Relaxed surfaces of MgMo2O5 (Cmcm)

Miller indices refer to the conventional cell with roughly a = 3.9 Å, b = 10.4 Å, c = 10.5 Å. A slab's termination, or an adsorbate's site, needn't be the most stable one. Unless it was free, the lattice is the bulk crystal's, which may come from another functional.

A (110) slab (8 Mg, 16 Mo and 40 O atoms), relaxed in r2SCAN+U:
64
Lattice="5.4538 0 0 0 10.3351 0 0 0 27.5145" pbc="T T F"
O 2.606 0.704 6.191
O 2.605 4.467 6.189
O 1.958 7.755 6.504
Mo 1.243 5.889 6.724
Mo 1.241 9.619 6.722
Mg 1.666 2.586 6.767
O 0.28 1.172 6.994
O 0.286 4.003 7.014
O 4.873 6.315 7.048
O 4.875 9.187 7.053
Mo 3.998 0.691 7.575
Mo 3.996 4.479 7.576
Mg 3.614 7.754 7.838
O 3.171 2.584 8.073
O 2.434 5.861 8.301
O 2.433 9.642 8.301
O 4.283 0.56 9.583
O 4.278 4.608 9.586
O 3.563 7.754 9.915
Mg 3.099 2.588 10.092
Mo 2.605 5.899 10.292
Mo 2.605 9.61 10.291
O 1.748 1.177 10.578
O 1.748 3.997 10.582
O 0.881 6.368 10.884
O 0.885 9.136 10.89
Mo 0.025 0.696 11.158
Mo 0.022 4.472 11.159
Mg 4.974 7.753 11.433
O 4.557 2.584 11.509
O 3.806 5.813 11.863
O 3.808 9.691 11.862
O 0.191 0.644 13.154
O 0.192 4.528 13.155
O 4.897 7.753 13.511
Mg 4.477 2.585 13.585
Mo 3.975 5.865 13.859
Mo 3.974 9.642 13.858
O 3.113 1.201 14.126
O 3.116 3.97 14.13
O 2.251 6.341 14.44
O 2.25 9.162 14.441
Mo 1.392 0.729 14.726
Mo 1.393 4.438 14.727
Mg 0.902 7.751 14.926
O 0.433 2.584 15.101
O 5.17 5.723 15.434
O 5.168 9.783 15.434
O 1.562 0.7 16.717
O 1.563 4.469 16.717
O 0.826 7.752 16.943
Mg 0.383 2.585 17.181
Mo 5.453 5.856 17.441
Mo 5.453 9.646 17.441
O 4.576 1.149 17.967
O 4.575 4.02 17.969
O 3.713 6.334 18.012
O 3.715 9.167 18.017
Mg 2.331 7.753 18.248
Mo 2.755 0.72 18.295
Mo 2.753 4.449 18.297
O 2.039 2.583 18.52
O 1.39 5.869 18.827
O 1.391 9.633 18.826

A (110) slab with H added as an adsorbate (1 H, 8 Mg, 16 Mo and 40 O atoms, net moment 1 μB), relaxed in r2SCAN+U with the first 19 atoms held:
65
Lattice="5.4538 0 0 0 10.3351 0 0 0 27.5145" pbc="T T F"
O 2.606 0.704 6.191
O 2.605 4.467 6.189
O 1.958 7.755 6.504
Mo 1.243 5.889 6.724
Mo 1.241 9.619 6.722
Mg 1.666 2.586 6.767
O 0.28 1.172 6.994
O 0.286 4.003 7.014
O 4.873 6.315 7.048
O 4.875 9.187 7.053
Mo 3.998 0.691 7.575
Mo 3.996 4.479 7.576
Mg 3.614 7.754 7.838
O 3.171 2.584 8.073
O 2.434 5.861 8.301
O 2.433 9.642 8.301
O 4.283 0.56 9.583
O 4.278 4.608 9.586
O 3.563 7.754 9.915
Mg 3.101 2.591 10.09
Mo 2.603 5.898 10.293
Mo 2.607 9.609 10.289
O 1.752 1.177 10.573
O 1.746 3.997 10.586
O 0.881 6.371 10.889
O 0.886 9.137 10.889
Mo 0.028 0.699 11.152
Mo 0.022 4.478 11.165
Mg 4.972 7.751 11.435
O 4.559 2.587 11.507
O 3.804 5.822 11.864
O 3.814 9.689 11.858
O 0.203 0.636 13.145
O 0.176 4.529 13.165
O 4.897 7.745 13.517
Mg 4.475 2.605 13.577
Mo 3.99 9.644 13.849
Mo 3.957 5.859 13.868
O 3.13 1.202 14.108
O 3.085 3.972 14.122
O 2.266 9.166 14.43
O 2.234 6.349 14.458
Mo 1.411 0.73 14.708
Mo 1.376 4.454 14.754
Mg 0.908 7.779 14.908
O 0.441 2.583 15.088
O 5.189 9.776 15.421
O 5.101 5.658 15.462
O 1.586 0.703 16.695
O 1.545 4.497 16.743
O 0.814 7.743 16.919
Mg 0.492 2.516 17.126
Mo 5.443 9.658 17.427
Mo 5.451 5.908 17.468
O 4.582 1.166 17.91
O 3.734 9.155 18.048
O 3.696 6.35 18.057
O 4.772 3.91 18.195
Mo 2.757 0.739 18.308
Mg 2.308 7.789 18.262
Mo 2.71 4.555 18.389
O 2.01 2.521 18.575
O 1.384 9.64 18.808
O 1.278 5.978 18.895
H 5.17 3.696 19.051

A (110) slab with H added as an adsorbate (1 H, 8 Mg, 16 Mo and 40 O atoms, net moment 1 μB), relaxed in r2SCAN+U with the first 19 atoms held:
65
Lattice="5.4538 0 0 0 10.3351 0 0 0 27.5145" pbc="T T F"
O 2.606 0.704 6.191
O 2.605 4.467 6.189
O 1.958 7.755 6.504
Mo 1.243 5.889 6.724
Mo 1.241 9.619 6.722
Mg 1.666 2.586 6.767
O 0.28 1.172 6.994
O 0.286 4.003 7.014
O 4.873 6.315 7.048
O 4.875 9.187 7.053
Mo 3.998 0.691 7.575
Mo 3.996 4.479 7.576
Mg 3.614 7.754 7.838
O 3.171 2.584 8.073
O 2.434 5.861 8.301
O 2.433 9.642 8.301
O 4.283 0.56 9.583
O 4.278 4.608 9.586
O 3.563 7.754 9.915
Mg 3.097 2.586 10.091
Mo 2.597 5.896 10.29
Mo 2.603 9.615 10.29
O 1.745 1.18 10.578
O 1.742 3.994 10.582
O 0.875 6.364 10.888
O 0.883 9.142 10.893
Mo 0.021 0.703 11.166
Mo 0.016 4.466 11.164
Mg 4.974 7.757 11.421
O 4.547 2.585 11.515
O 3.796 5.793 11.86
O 3.81 9.711 11.853
O 0.181 0.679 13.17
O 0.176 4.505 13.168
O 4.872 7.751 13.485
Mg 4.482 2.573 13.609
Mo 3.958 9.638 13.849
Mo 3.953 5.871 13.85
O 3.099 1.193 14.152
O 3.114 3.968 14.158
O 2.225 6.344 14.419
O 2.226 9.14 14.386
Mo 1.387 4.443 14.729
Mo 1.387 0.697 14.752
Mg 0.867 7.754 14.919
O 0.459 2.571 15.14
O 5.149 5.774 15.426
O 5.149 9.726 15.416
O 1.705 0.463 16.727
O 1.505 4.55 16.714
O 0.812 7.802 16.949
Mg 0.347 2.671 17.18
Mo 5.383 5.899 17.434
Mo 0.073 9.741 17.452
O 4.648 1.135 17.759
O 4.528 4.063 17.96
O 3.643 6.385 17.998
Mo 2.69 4.463 18.294
Mo 2.761 0.666 18.424
O 2.008 2.632 18.443
Mg 2.2 7.712 18.358
O 3.79 9.055 18.598
O 1.301 5.881 18.855
O 1.202 9.562 18.988
H 4.24 8.899 19.439

A (110) slab with H added as an adsorbate (1 H, 8 Mg, 16 Mo and 40 O atoms, net moment 1 μB), relaxed in r2SCAN+U with the first 19 atoms held:
65
Lattice="5.4538 0 0 0 10.3351 0 0 0 27.5145" pbc="T T F"
O 2.606 0.704 6.191
O 2.605 4.467 6.189
O 1.958 7.755 6.504
Mo 1.243 5.889 6.724
Mo 1.241 9.619 6.722
Mg 1.666 2.586 6.767
O 0.28 1.172 6.994
O 0.286 4.003 7.014
O 4.873 6.315 7.048
O 4.875 9.187 7.053
Mo 3.998 0.691 7.575
Mo 3.996 4.479 7.576
Mg 3.614 7.754 7.838
O 3.171 2.584 8.073
O 2.434 5.861 8.301
O 2.433 9.642 8.301
O 4.283 0.56 9.583
O 4.278 4.608 9.586
O 3.563 7.754 9.915
Mg 3.088 2.591 10.09
Mo 2.589 5.896 10.288
Mo 2.594 9.618 10.289
O 1.736 1.182 10.572
O 1.735 3.994 10.592
O 0.87 6.364 10.895
O 0.875 9.148 10.898
Mo 0.012 0.712 11.169
Mo 0.008 4.466 11.175
Mg 4.97 7.757 11.416
O 4.533 2.59 11.521
O 3.788 5.786 11.851
O 3.79 9.737 11.858
O 0.17 0.682 13.171
O 0.15 4.487 13.189
O 4.841 7.757 13.471
Mg 4.46 2.618 13.621
Mo 3.896 5.883 13.84
Mo 3.954 9.652 13.85
O 3.112 1.216 14.157
O 3.052 3.989 14.194
O 2.168 6.369 14.401
O 2.22 9.173 14.39
Mo 1.386 0.74 14.732
Mo 1.331 4.476 14.783
Mg 0.847 7.794 14.89
O 0.437 2.598 15.164
O 5.071 5.781 15.398
O 5.163 9.706 15.421
O 1.565 0.59 16.694
O 1.499 4.689 16.815
O 0.857 7.68 16.946
Mg 0.355 2.565 17.224
Mo 5.412 5.922 17.394
Mo 5.433 9.632 17.445
O 4.576 1.109 17.931
O 4.638 4.03 17.857
O 3.709 9.122 18.013
Mo 2.73 0.712 18.289
O 3.754 6.349 18.305
Mo 2.813 4.501 18.353
Mg 2.318 7.772 18.355
O 2.017 2.496 18.456
O 1.358 9.614 18.842
O 1.204 6.052 19.156
H 0.714 5.964 19.979

A (110) slab with H added as an adsorbate (1 H, 8 Mg, 16 Mo and 40 O atoms, net moment 1 μB), relaxed in r2SCAN+U with the first 19 atoms held:
65
Lattice="5.4538 0 0 0 10.3351 0 0 0 27.5145" pbc="T T F"
O 2.606 0.704 6.191
O 2.605 4.467 6.189
O 1.958 7.755 6.504
Mo 1.243 5.889 6.724
Mo 1.241 9.619 6.722
Mg 1.666 2.586 6.767
O 0.28 1.172 6.994
O 0.286 4.003 7.014
O 4.873 6.315 7.048
O 4.875 9.187 7.053
Mo 3.998 0.691 7.575
Mo 3.996 4.479 7.576
Mg 3.614 7.754 7.838
O 3.171 2.584 8.073
O 2.434 5.861 8.301
O 2.433 9.642 8.301
O 4.283 0.56 9.583
O 4.278 4.608 9.586
O 3.563 7.754 9.915
Mg 3.1 2.581 10.09
Mo 2.601 5.902 10.29
Mo 2.607 9.612 10.292
O 1.746 1.177 10.574
O 1.751 3.998 10.583
O 0.879 6.369 10.884
O 0.887 9.135 10.896
Mo 0.027 0.694 11.166
Mo 0.023 4.471 11.151
Mg 4.97 7.759 11.437
O 4.557 2.587 11.507
O 3.803 5.818 11.865
O 3.81 9.685 11.859
O 0.194 4.534 13.148
O 0.193 0.639 13.158
O 4.888 7.745 13.52
Mg 4.462 2.569 13.574
Mo 3.961 5.86 13.853
Mo 3.969 9.655 13.863
O 3.09 1.204 14.1
O 3.109 3.966 14.136
O 2.24 6.333 14.445
O 2.251 9.17 14.471
Mo 1.377 4.426 14.713
Mo 1.385 0.728 14.766
Mg 0.903 7.773 14.906
O 0.408 2.594 15.089
O 5.148 5.647 15.439
O 5.156 9.804 15.42
O 1.543 0.761 16.749
O 1.551 4.407 16.745
O 0.778 7.713 16.896
Mg 0.328 2.552 17.151
Mo 5.433 5.859 17.413
Mo 5.421 9.662 17.462
O 3.663 6.337 17.92
O 4.629 1.181 17.955
O 3.669 9.101 18.03
O 4.549 4.045 18.058
Mg 2.244 7.744 18.243
Mo 2.775 0.562 18.346
Mo 2.747 4.525 18.284
O 1.818 2.655 18.752
O 1.352 5.912 18.835
O 1.24 9.497 18.86
H 1.356 2.627 19.597

A (110) slab with H added as an adsorbate (1 H, 8 Mg, 16 Mo and 40 O atoms, net moment 1 μB), relaxed in r2SCAN+U with the first 19 atoms held:
65
Lattice="5.4538 0 0 0 10.3351 0 0 0 27.5145" pbc="T T F"
O 2.606 0.704 6.191
O 2.605 4.467 6.189
O 1.958 7.755 6.504
Mo 1.243 5.889 6.724
Mo 1.241 9.619 6.722
Mg 1.666 2.586 6.767
O 0.28 1.172 6.994
O 0.286 4.003 7.014
O 4.873 6.315 7.048
O 4.875 9.187 7.053
Mo 3.998 0.691 7.575
Mo 3.996 4.479 7.576
Mg 3.614 7.754 7.838
O 3.171 2.584 8.073
O 2.434 5.861 8.301
O 2.433 9.642 8.301
O 4.283 0.56 9.583
O 4.278 4.608 9.586
O 3.563 7.754 9.915
Mg 3.101 2.587 10.091
Mo 2.597 5.903 10.289
Mo 2.609 9.612 10.29
O 1.751 1.179 10.57
O 1.743 3.999 10.587
O 0.877 6.372 10.888
O 0.888 9.136 10.891
Mo 0.031 0.696 11.161
Mo 0.019 4.475 11.162
Mg 4.97 7.76 11.435
O 4.56 2.589 11.507
O 3.792 5.822 11.868
O 3.816 9.681 11.854
O 0.201 0.636 13.147
O 0.172 4.546 13.166
O 4.887 7.73 13.521
Mg 4.468 2.578 13.574
Mo 3.945 5.856 13.854
Mo 3.978 9.651 13.854
O 3.11 1.201 14.101
O 3.082 3.965 14.103
O 2.228 6.339 14.455
O 2.261 9.166 14.456
Mo 1.399 0.727 14.749
Mo 1.377 4.428 14.736
Mg 0.902 7.793 14.895
O 0.428 2.585 15.077
O 5.177 9.785 15.399
O 5.076 5.624 15.496
O 1.54 0.732 16.727
O 1.551 4.462 16.731
O 0.727 7.663 16.877
Mg 0.36 2.529 17.144
Mo 5.408 5.804 17.438
Mo 5.414 9.66 17.443
O 4.626 4.029 17.815
O 3.651 9.103 17.946
O 4.647 1.161 17.974
O 3.669 6.389 17.99
Mg 2.224 7.784 18.189
Mo 2.777 0.572 18.33
Mo 2.767 4.577 18.309
O 1.855 2.603 18.722
O 1.112 5.933 18.837
O 1.24 9.48 18.838
H 1.36 2.577 19.547

A (110) slab with H added as an adsorbate (1 H, 8 Mg, 16 Mo and 40 O atoms, net moment 1 μB), relaxed in r2SCAN+U with the first 19 atoms held:
65
Lattice="5.4538 0 0 0 10.3351 0 0 0 27.5145" pbc="T T F"
O 2.606 0.704 6.191
O 2.605 4.467 6.189
O 1.958 7.755 6.504
Mo 1.243 5.889 6.724
Mo 1.241 9.619 6.722
Mg 1.666 2.586 6.767
O 0.28 1.172 6.994
O 0.286 4.003 7.014
O 4.873 6.315 7.048
O 4.875 9.187 7.053
Mo 3.998 0.691 7.575
Mo 3.996 4.479 7.576
Mg 3.614 7.754 7.838
O 3.171 2.584 8.073
O 2.434 5.861 8.301
O 2.433 9.642 8.301
O 4.283 0.56 9.583
O 4.278 4.608 9.586
O 3.563 7.754 9.915
Mg 3.096 2.588 10.091
Mo 2.595 5.892 10.287
Mo 2.602 9.616 10.29
O 1.742 1.181 10.573
O 1.74 3.992 10.58
O 0.877 6.362 10.895
O 0.882 9.143 10.893
Mo 0.019 0.706 11.164
Mo 0.016 4.464 11.17
Mg 4.975 7.754 11.414
O 4.543 2.585 11.518
O 3.797 5.783 11.85
O 3.802 9.726 11.859
O 0.189 0.671 13.166
O 0.168 4.481 13.18
O 4.865 7.747 13.471
Mg 4.484 2.605 13.62
Mo 3.92 5.87 13.839
Mo 3.984 9.64 13.851
O 3.137 1.203 14.156
O 3.072 3.977 14.178
O 2.195 6.358 14.406
O 2.251 9.157 14.389
Mo 1.413 0.722 14.725
Mo 1.356 4.467 14.772
Mg 0.872 7.779 14.887
O 0.467 2.584 15.156
O 5.098 5.77 15.396
O 5.202 9.686 15.421
O 1.61 0.569 16.687
O 1.547 4.67 16.798
O 0.91 7.656 16.951
Mg 0.412 2.547 17.215
Mo 0.015 5.901 17.393
Mo 0.033 9.613 17.445
O 4.628 1.09 17.93
O 4.701 4.01 17.864
O 3.764 9.107 18.015
Mo 2.783 0.697 18.28
Mo 2.871 4.486 18.334
O 3.808 6.339 18.293
Mg 2.378 7.758 18.348
O 2.073 2.481 18.442
O 1.418 9.594 18.841
O 1.271 6.008 19.149
H 0.811 5.89 19.984

A (110) slab (8 Mg, 16 Mo and 40 O atoms), relaxed in r2SCAN+U with the first 19 atoms held:
64
Lattice="5.4538 0 0 0 10.3351 0 0 0 27.5145" pbc="T T F"
O 2.606 0.704 6.191
O 2.605 4.467 6.189
O 1.958 7.755 6.504
Mo 1.243 5.889 6.724
Mo 1.241 9.619 6.722
Mg 1.666 2.586 6.767
O 0.28 1.172 6.994
O 0.286 4.003 7.014
O 4.873 6.315 7.048
O 4.875 9.187 7.053
Mo 3.998 0.691 7.575
Mo 3.996 4.479 7.576
Mg 3.614 7.754 7.838
O 3.171 2.584 8.073
O 2.434 5.861 8.301
O 2.433 9.642 8.301
O 4.283 0.56 9.583
O 4.278 4.608 9.586
O 3.563 7.754 9.915
Mg 3.1 2.591 10.092
Mo 2.601 5.899 10.292
Mo 2.607 9.611 10.289
O 1.751 1.179 10.572
O 1.745 3.997 10.589
O 0.879 6.371 10.886
O 0.886 9.139 10.888
Mo 0.028 0.701 11.155
Mo 0.019 4.476 11.164
Mg 4.974 7.756 11.429
O 4.558 2.589 11.509
O 3.799 5.813 11.866
O 3.814 9.69 11.855
O 0.196 0.648 13.146
O 0.175 4.532 13.17
O 4.896 7.74 13.508
Mg 4.487 2.591 13.589
Mo 3.984 9.64 13.849
Mo 3.965 5.866 13.863
O 3.131 1.2 14.115
O 3.104 3.973 14.128
O 2.237 6.353 14.422
O 2.261 9.158 14.428
Mo 1.41 0.727 14.712
Mo 1.394 4.451 14.735
Mg 0.897 7.772 14.914
O 0.463 2.587 15.094
O 5.187 9.757 15.409
O 5.12 5.716 15.485
O 1.572 0.659 16.686
O 1.59 4.566 16.709
O 0.784 7.704 16.926
Mg 0.426 2.541 17.164
Mo 5.444 9.649 17.424
Mo 5.451 5.811 17.478
O 4.668 4.031 17.767
O 4.586 1.147 17.927
O 3.705 6.375 18.026
O 3.719 9.157 17.993
Mg 2.315 7.812 18.202
Mo 2.751 0.735 18.289
Mo 2.796 4.512 18.3
O 2.035 2.522 18.489
O 1.384 9.618 18.806
O 1.143 5.937 18.865
